Relaxed structures from a DFT study of BBB adsorbed on Si-terminated IrSi(011) (axes b < a < c)

They can include metastable forms and reference structures, such as a clean host or a free molecule. Learned potentials proposed many of the starting structures, and made any amorphous part.

A slab (B3Ir48Si48), relaxed in rev-vdW-DF2 with the first 48 atoms held:
99
Lattice="13.176 0 0 -5.5698 11.9409 0 0 0 22.5" pbc="T T F"
Si 6.923 2.416 6
Si -0.296 2.818 6
Si 2.237 5.401 6
Si 8.194 5.803 6
Si -2.449 8.386 6
Si 3.507 8.788 6
Si 6.04 11.371 6
Si -1.179 11.774 6
Ir 0.398 0.6 6.788
Ir 4.62 2.107 6.788
Ir 8.888 3.585 6.788
Ir -0.066 5.092 6.788
Ir 4.201 6.571 6.788
Ir 8.423 8.078 6.788
Ir -0.485 9.556 6.788
Ir 3.737 11.063 6.788
Ir 6.696 0.194 7.05
Ir 10.963 1.672 7.05
Ir 2.009 3.179 7.05
Ir 6.277 4.657 7.05
Ir -2.677 6.164 7.05
Ir 1.59 7.643 7.05
Ir 5.812 9.15 7.05
Ir -3.096 10.628 7.05
Si 2.703 0.961 7.837
Si 8.66 1.364 7.837
Si 11.193 3.947 7.837
Si 3.973 4.349 7.837
Si 6.506 6.932 7.837
Si -0.713 7.334 7.837
Si 1.82 9.917 7.837
Si 7.777 10.319 7.837
Si 12.434 0.724 8.916
Si 5.215 1.126 8.916
Si 7.747 3.709 8.916
Si 0.528 4.111 8.916
Si 3.061 6.694 8.916
Si 9.018 7.096 8.916
Si -1.625 9.68 8.916
Si 4.331 10.082 8.916
Ir 10.131 0.415 9.704
Ir 1.222 1.894 9.704
Ir 5.444 3.401 9.704
Ir 9.712 4.879 9.704
Ir 0.758 6.386 9.704
Ir 5.025 7.864 9.704
Ir -3.929 9.371 9.704
Ir 0.339 10.849 9.704
Ir 7.515 1.501 9.912
Ir -1.38 2.97 9.918
Ir 7.126 5.969 9.937
Ir -1.86 7.461 9.898
Ir 6.638 10.459 9.891
Ir -2.258 11.935 9.921
Ir 2.856 4.525 9.957
Ir 2.406 8.924 9.972
Si 3.516 2.276 10.708
Si 9.491 2.651 10.729
Si -1.194 5.26 10.72
Si 4.864 5.641 10.714
Si 7.324 8.257 10.712
Si 0.102 8.615 10.71
Si 2.616 11.234 10.733
Si -4.56 11.596 10.737
Si 1.359 5.463 11.844
Si 0.045 2.074 11.876
Si 6.056 2.477 11.909
Si 8.555 5.087 11.882
Si 3.888 8.052 11.861
Si -3.217 8.434 11.885
Si -0.776 11.012 11.867
Si 5.216 11.419 11.872
Ir 2.098 3.179 12.487
Ir 5.941 9.206 12.497
Ir 6.815 0.256 12.587
Ir 10.927 1.811 12.574
Ir 6.216 4.804 12.598
Ir -2.558 6.217 12.576
Ir -3.095 10.75 12.562
Ir 4.145 1.238 12.731
Ir 3.583 5.705 12.727
Ir 7.975 7.27 12.745
Ir 8.315 2.847 12.774
Ir -0.541 4.284 12.761
Ir -0.943 8.777 12.811
Ir 3.283 10.256 12.768
Ir 7.453 11.776 12.792
Ir 1.688 7.725 12.988
Si 9.063 0.595 13.407
Si 1.814 1.007 13.411
Si 10.296 3.999 13.409
Si 8.201 9.541 13.399
Si -0.335 6.525 13.476
Si 0.964 10.015 13.459
Si 4.27 3.402 13.632
Si 5.742 7.075 13.606
B 5.032 5.021 14.416
B 2.969 7.135 14.364
B 4.32 6.42 14.854

A slab (B3Ir48Si48), relaxed in rev-vdW-DF2 with the first 48 atoms held:
99
Lattice="13.176 0 0 -5.5698 11.9409 0 0 0 22.5" pbc="T T F"
Si 6.923 2.416 6
Si -0.296 2.818 6
Si 2.237 5.401 6
Si 8.194 5.803 6
Si -2.449 8.386 6
Si 3.507 8.788 6
Si 6.04 11.371 6
Si -1.179 11.774 6
Ir 0.398 0.6 6.788
Ir 4.62 2.107 6.788
Ir 8.888 3.585 6.788
Ir -0.066 5.092 6.788
Ir 4.201 6.571 6.788
Ir 8.423 8.078 6.788
Ir -0.485 9.556 6.788
Ir 3.737 11.063 6.788
Ir 6.696 0.194 7.05
Ir 10.963 1.672 7.05
Ir 2.009 3.179 7.05
Ir 6.277 4.657 7.05
Ir -2.677 6.164 7.05
Ir 1.59 7.643 7.05
Ir 5.812 9.15 7.05
Ir -3.096 10.628 7.05
Si 2.703 0.961 7.837
Si 8.66 1.364 7.837
Si 11.193 3.947 7.837
Si 3.973 4.349 7.837
Si 6.506 6.932 7.837
Si -0.713 7.334 7.837
Si 1.82 9.917 7.837
Si 7.777 10.319 7.837
Si 12.434 0.724 8.916
Si 5.215 1.126 8.916
Si 7.747 3.709 8.916
Si 0.528 4.111 8.916
Si 3.061 6.694 8.916
Si 9.018 7.096 8.916
Si -1.625 9.68 8.916
Si 4.331 10.082 8.916
Ir 10.131 0.415 9.704
Ir 1.222 1.894 9.704
Ir 5.444 3.401 9.704
Ir 9.712 4.879 9.704
Ir 0.758 6.386 9.704
Ir 5.025 7.864 9.704
Ir -3.929 9.371 9.704
Ir 0.339 10.849 9.704
Ir 3.317 0.001 9.916
Ir 7.521 1.51 9.904
Ir -1.378 2.97 9.907
Ir 2.848 4.5 9.935
Ir 7.112 5.958 9.909
Ir -1.839 7.49 9.932
Ir 6.639 10.455 9.907
Ir 2.429 8.945 9.956
Si 9.506 2.65 10.737
Si -1.182 5.264 10.718
Si 4.814 5.645 10.734
Si 7.314 8.239 10.734
Si 0.153 8.623 10.735
Si 2.612 11.247 10.717
Si -4.553 11.603 10.727
Si 3.498 2.275 10.753
Si 0.107 2.094 11.872
Si 6.107 2.503 11.87
Si 8.558 5.098 11.881
Si 1.406 5.458 11.872
Si 3.892 8.07 11.868
Si -3.252 8.416 11.888
Si -0.741 11.038 11.903
Si 5.252 11.437 11.873
Ir 6.838 0.311 12.567
Ir 10.957 1.82 12.584
Ir 2.143 3.245 12.601
Ir 6.222 4.851 12.555
Ir -2.553 6.195 12.559
Ir 1.607 7.765 12.63
Ir 5.94 9.215 12.57
Ir -3.07 10.762 12.552
Ir -0.518 4.265 12.718
Ir 3.289 10.272 12.732
Ir 4.189 1.311 12.803
Ir 8.341 2.861 12.779
Ir 7.975 7.292 12.795
Ir -1.003 8.769 12.77
Ir 7.49 11.8 12.791
Ir 3.634 5.83 13.086
Si 9.087 0.609 13.405
Si 1.858 1.018 13.407
Si 10.317 4.008 13.413
Si 5.663 7.029 13.445
Si 8.21 9.574 13.406
Si 4.39 3.58 13.452
Si 1.016 10.188 13.63
Si -0.423 6.461 13.681
B 2.302 6.463 14.402
B 0.421 8.568 14.471
B 0.955 7.127 14.945

A slab (B3Ir48Si48), relaxed in rev-vdW-DF2 with the first 48 atoms held:
99
Lattice="13.176 0 0 -5.5698 11.9409 0 0 0 22.5" pbc="T T F"
Si 6.923 2.416 6
Si -0.296 2.818 6
Si 2.237 5.401 6
Si 8.194 5.803 6
Si -2.449 8.386 6
Si 3.507 8.788 6
Si 6.04 11.371 6
Si -1.179 11.774 6
Ir 0.398 0.6 6.788
Ir 4.62 2.107 6.788
Ir 8.888 3.585 6.788
Ir -0.066 5.092 6.788
Ir 4.201 6.571 6.788
Ir 8.423 8.078 6.788
Ir -0.485 9.556 6.788
Ir 3.737 11.063 6.788
Ir 6.696 0.194 7.05
Ir 10.963 1.672 7.05
Ir 2.009 3.179 7.05
Ir 6.277 4.657 7.05
Ir -2.677 6.164 7.05
Ir 1.59 7.643 7.05
Ir 5.812 9.15 7.05
Ir -3.096 10.628 7.05
Si 2.703 0.961 7.837
Si 8.66 1.364 7.837
Si 11.193 3.947 7.837
Si 3.973 4.349 7.837
Si 6.506 6.932 7.837
Si -0.713 7.334 7.837
Si 1.82 9.917 7.837
Si 7.777 10.319 7.837
Si 12.434 0.724 8.916
Si 5.215 1.126 8.916
Si 7.747 3.709 8.916
Si 0.528 4.111 8.916
Si 3.061 6.694 8.916
Si 9.018 7.096 8.916
Si -1.625 9.68 8.916
Si 4.331 10.082 8.916
Ir 10.131 0.415 9.704
Ir 1.222 1.894 9.704
Ir 5.444 3.401 9.704
Ir 9.712 4.879 9.704
Ir 0.758 6.386 9.704
Ir 5.025 7.864 9.704
Ir -3.929 9.371 9.704
Ir 0.339 10.849 9.704
Ir -1.374 2.98 9.92
Ir 2.835 4.508 9.919
Ir 7.11 5.958 9.914
Ir 2.424 8.951 9.929
Ir 6.641 10.46 9.913
Ir 3.308 0.008 9.997
Ir 7.521 1.488 9.967
Ir -1.821 7.51 9.955
Si 3.496 2.335 10.712
Si 9.517 2.652 10.747
Si 7.311 8.249 10.733
Si -4.576 11.616 10.736
Si -1.17 5.27 10.751
Si 4.815 5.644 10.771
Si 0.163 8.597 10.783
Si 2.63 11.228 10.756
Si -0.707 11.049 11.746
Si 0.126 2.163 11.874
Si 6.113 2.511 11.859
Si 8.599 5.134 11.88
Si 1.463 5.486 11.908
Si 3.864 8.098 11.914
Si -3.261 8.506 11.898
Si 5.239 11.472 11.879
Ir 11.002 1.864 12.604
Ir 2.222 3.238 12.614
Ir 6.28 4.811 12.577
Ir -2.512 6.3 12.604
Ir 5.921 9.236 12.562
Ir 4.116 1.136 12.722
Ir 1.565 7.843 12.663
Ir 8.38 2.894 12.791
Ir -0.485 4.338 12.809
Ir 3.685 5.827 12.836
Ir 7.965 7.301 12.786
Ir 3.285 10.357 12.834
Ir 7.49 11.824 12.795
Ir 6.795 0.381 12.864
Ir -1.011 8.949 12.949
Ir -3.087 10.743 12.877
Si 10.346 4.062 13.405
Si 5.643 7.008 13.415
Si 9.136 0.683 13.466
Si 1.77 1.107 13.485
Si -0.281 6.612 13.456
Si 8.143 9.562 13.47
Si 1.016 10.045 13.532
Si 4.473 3.547 13.67
B -1.332 10.83 14.019
B 5.214 0.183 14.46
B 5.071 1.803 14.505

A slab (B3Ir48Si48), relaxed in rev-vdW-DF2 with the first 48 atoms held:
99
Lattice="13.176 0 0 -5.5698 11.9409 0 0 0 22.5" pbc="T T F"
Si 6.923 2.416 6
Si -0.296 2.818 6
Si 2.237 5.401 6
Si 8.194 5.803 6
Si -2.449 8.386 6
Si 3.507 8.788 6
Si 6.04 11.371 6
Si -1.179 11.774 6
Ir 0.398 0.6 6.788
Ir 4.62 2.107 6.788
Ir 8.888 3.585 6.788
Ir -0.066 5.092 6.788
Ir 4.201 6.571 6.788
Ir 8.423 8.078 6.788
Ir -0.485 9.556 6.788
Ir 3.737 11.063 6.788
Ir 6.696 0.194 7.05
Ir 10.963 1.672 7.05
Ir 2.009 3.179 7.05
Ir 6.277 4.657 7.05
Ir -2.677 6.164 7.05
Ir 1.59 7.643 7.05
Ir 5.812 9.15 7.05
Ir -3.096 10.628 7.05
Si 2.703 0.961 7.837
Si 8.66 1.364 7.837
Si 11.193 3.947 7.837
Si 3.973 4.349 7.837
Si 6.506 6.932 7.837
Si -0.713 7.334 7.837
Si 1.82 9.917 7.837
Si 7.777 10.319 7.837
Si 12.434 0.724 8.916
Si 5.215 1.126 8.916
Si 7.747 3.709 8.916
Si 0.528 4.111 8.916
Si 3.061 6.694 8.916
Si 9.018 7.096 8.916
Si -1.625 9.68 8.916
Si 4.331 10.082 8.916
Ir 10.131 0.415 9.704
Ir 1.222 1.894 9.704
Ir 5.444 3.401 9.704
Ir 9.712 4.879 9.704
Ir 0.758 6.386 9.704
Ir 5.025 7.864 9.704
Ir -3.929 9.371 9.704
Ir 0.339 10.849 9.704
Ir 7.536 1.506 9.925
Ir -1.381 2.974 9.927
Ir 2.847 4.495 9.936
Ir 7.118 5.959 9.926
Ir -1.845 7.474 9.916
Ir 2.426 8.969 9.943
Ir 6.64 10.458 9.895
Ir -2.277 11.923 9.929
Si 3.512 2.265 10.738
Si -1.175 5.257 10.739
Si 7.363 8.229 10.669
Si 9.516 2.654 10.761
Si 4.829 5.628 10.754
Si 0.131 8.624 10.752
Si 2.639 11.232 10.761
Si -4.579 11.595 10.829
Si 5.317 11.522 11.727
Si 0.085 2.091 11.903
Si 6.14 2.454 11.881
Si 8.592 5.105 11.876
Si 1.43 5.471 11.88
Si 3.875 8.018 11.873
Si -3.237 8.482 11.851
Si -0.779 11.082 11.879
Ir 5.876 9.119 12.404
Ir 6.887 0.235 12.609
Ir 2.129 3.22 12.594
Ir 6.281 4.815 12.579
Ir -2.56 6.266 12.585
Ir 1.609 7.844 12.626
Ir 10.989 1.868 12.67
Ir -3.099 10.806 12.665
Ir 4.196 1.319 12.79
Ir 8.366 2.878 12.812
Ir -0.498 4.34 12.8
Ir 3.647 5.811 12.806
Ir 7.958 7.344 12.787
Ir -1.009 8.851 12.813
Ir 3.449 10.329 12.893
Ir 7.386 11.694 13.006
Si 4.412 3.585 13.422
Si 10.342 4.061 13.435
Si -0.289 6.612 13.414
Si 0.991 10.001 13.44
Si 9.104 0.689 13.484
Si 1.832 1.032 13.454
Si 5.617 6.833 13.702
Si 8.414 9.51 13.677
B 5.34 10.903 13.778
B 6.668 8.344 14.336
B 6.503 9.988 14.426
